Relaxed crystal structures

Zn2V2O7 (C2/m), relaxed in r2SCAN:
{"group": "C2/m", "cell": {"a": 6.576, "b": 8.436, "c": 4.98, "beta": 105.38}, "sites": [["Zn", "4g", 0, 0.3145, 0], ["V", "4i", 0.2353, 0, 0.4005], ["O", "2c", 0, 0, 0.5], ["O", "4i", 0.4223, 0, 0.7234], ["O", "8j", 0.2224, 0.1672, 0.2091]]}

Zn2V2O7 (P-1), no spin, relaxed in r2SCAN:
{"group": "P-1", "cell": {"a": 5.25, "b": 5.755, "c": 5.047, "alpha": 102.1, "beta": 105.28, "gamma": 97.71}, "sites": [["Zn", "2i", 0.6263, 0.274, 0.0369], ["V", "2i", 0.2147, 0.2107, 0.4089], ["O", "1b", 0, 0, 0.5], ["O", "2i", 0.4231, 0.4019, 0.7234], ["O", "2i", 0.0157, 0.353, 0.2155], ["O", "2i", 0.3995, 0.0712, 0.2111]]}
